Relaxed point defects in Hf2NiAl3 (P63/mmc)

Each is one defect in a periodic cell, named by the atoms that it adds and removes. Nearby atoms may have rearranged, and its site needn't be the most stable one. Unless it was free, the lattice is the bulk crystal's, which may come from another functional.

One Hf vacancy (Al24Hf15Ni8, net moment 7.4 μB), relaxed in r2SCAN:
47
Lattice="-5.2269 0 8.161 -5.2269 0 -8.161 5.2269 -9.0533 0" pbc="T T T"
Al -1.32 -8.334 -6.122
Al -2.649 -6.035 -6.127
Al -3.927 -3.77 -6.112
Al -5.227 -1.518 -6.105
Hf 0 -6.035 -4.735
Hf -2.608 -1.512 -4.608
Ni 0 -9.041 -4.081
Ni -2.582 -4.529 -4.112
Hf -2.602 -7.531 -3.564
Hf -5.227 -3.03 -3.526
Al 0 -7.541 -2.054
Al -3.906 -5.279 -2.08
Al -1.302 -5.291 -2.074
Al 1.302 -5.291 -2.074
Al -2.614 -3.02 -2.054
Al -1.31 -0.752 -2.052
Al -6.533 -0.749 -2.035
Al -3.92 -0.749 -2.035
Hf -2.691 -7.496 -0.505
Hf 2.691 -7.496 -0.505
Hf -5.227 -3.113 -0.507
Hf 0 -3.021 -0.534
Ni 0 -9.044 -0.004
Ni -2.559 -4.508 -0.02
Ni 2.559 -4.508 -0.02
Ni 0 -0.054 -0.016
Hf 0 -6.049 0.513
Hf -7.836 -1.505 0.524
Hf -2.618 -1.505 0.524
Al -3.907 -8.334 2.039
Al -1.307 -8.303 2.036
Al 1.307 -8.303 2.036
Al -2.578 -6.035 2.033
Al -6.555 -3.75 2.016
Al -3.899 -3.75 2.016
Al -1.3 -3.77 2.049
Al -5.227 -1.512 2.019
Hf 0 -6.039 3.543
Hf -2.619 -1.512 3.553
Ni -2.645 -4.529 4.049
Ni -5.227 -0.027 4.076
Hf -2.625 -7.531 4.597
Hf -5.227 -3.045 4.577
Al 0 -7.557 6.085
Al -1.321 -5.279 6.081
Al -2.613 -3.02 6.107
Al -3.917 -0.752 6.109

One Ni vacancy (Al24Hf16Ni7, net moment 10.6 μB), relaxed in r2SCAN:
47
Lattice="-5.2269 0 8.161 -5.2269 0 -8.161 5.2269 -9.0533 0" pbc="T T T"
Al -1.317 -8.293 -6.115
Al -2.616 -6.033 -6.114
Al -3.918 -3.774 -6.121
Al -5.227 -1.519 -6.126
Hf 0 -6.051 -4.617
Hf -2.633 -1.506 -4.622
Ni -2.611 -4.527 -4.08
Ni -5.227 0 -4.097
Hf -5.227 -3.026 -3.56
Hf -2.633 -7.548 -3.539
Al -6.529 -0.754 -2.05
Al -3.924 -0.754 -2.05
Al 0 -7.546 -2.048
Al -3.918 -5.279 -2.04
Al -1.307 -5.282 -2.044
Al 1.307 -5.282 -2.044
Al -2.616 -3.02 -2.047
Al -1.317 -0.76 -2.046
Hf -2.59 -7.532 -0.531
Hf 2.59 -7.532 -0.531
Hf -5.227 -3.017 -0.528
Hf 0 -3.044 -0.537
Ni -2.613 -4.527 0
Ni 2.613 -4.527 0
Ni -5.227 0 0
Hf -5.227 -6.009 0.537
Hf 0 -6.036 0.528
Hf -7.817 -1.522 0.531
Hf -2.637 -1.522 0.531
Al -3.91 -8.293 2.046
Al -2.611 -6.033 2.047
Al -6.534 -3.771 2.044
Al -3.92 -3.771 2.044
Al -1.309 -3.774 2.04
Al -5.227 -1.507 2.048
Al -1.302 -8.3 2.05
Al 1.302 -8.3 2.05
Hf -2.593 -1.506 3.539
Hf 0 -6.028 3.56
Ni -2.616 -4.527 4.08
Ni -5.227 0 4.097
Hf -2.593 -7.548 4.622
Hf -5.227 -3.003 4.617
Al 0 -7.535 6.126
Al -1.309 -5.279 6.121
Al -2.611 -3.02 6.114
Al -3.91 -0.76 6.115

One Al vacancy (Al23Hf16Ni8, net moment 11.5 μB), relaxed in r2SCAN:
47
Lattice="-5.2269 0 8.161 -5.2269 0 -8.161 5.2269 -9.0533 0" pbc="T T T"
Al -1.311 -8.315 -6.121
Al -2.613 -6.043 -6.121
Al -3.92 -3.767 -6.121
Al -5.234 -1.521 -6.121
Hf -0.054 -6.043 -4.595
Hf -2.613 -1.498 -4.613
Ni -2.613 -4.541 -4.083
Ni -5.233 -0.004 -4.079
Hf -5.247 -3.028 -3.567
Hf -2.613 -7.555 -3.549
Al -2.613 -3.003 -2.082
Al -3.92 -0.746 -2.056
Al -1.307 -0.746 -2.056
Al 0 -7.542 -2.04
Al -3.92 -5.275 -2.034
Al -1.307 -5.275 -2.034
Al 1.307 -5.275 -2.047
Al -6.534 -0.746 -2.024
Hf 2.613 -7.555 -0.532
Hf -2.613 -7.485 -0.471
Hf -5.206 -3.028 -0.514
Hf -0.021 -3.028 -0.514
Ni -2.613 -4.455 -0.062
Ni 2.613 -4.541 0.003
Ni -5.221 -0.004 -0.001
Ni -0.006 -0.004 -0.001
Hf -5.281 -6.043 0.514
Hf 0.054 -6.043 0.514
Hf -7.84 -1.498 0.532
Hf -2.613 -1.524 0.52
Al 1.311 -8.315 2.04
Al -3.917 -8.24 2.04
Al -1.31 -8.24 2.04
Al -3.89 -3.915 2.04
Al -1.337 -3.915 2.04
Al -6.534 -3.767 2.04
Al -5.22 -1.521 2.04
Hf 0.054 -6.043 3.566
Hf -2.613 -1.524 3.56
Ni -2.613 -4.455 4.142
Ni -5.221 -0.004 4.082
Hf -2.613 -7.485 4.551
Hf -5.206 -3.028 4.594
Al 0 -7.542 6.121
Al -1.307 -5.275 6.114
Al -3.92 -0.746 6.137
Al -2.613 -3.003 6.162
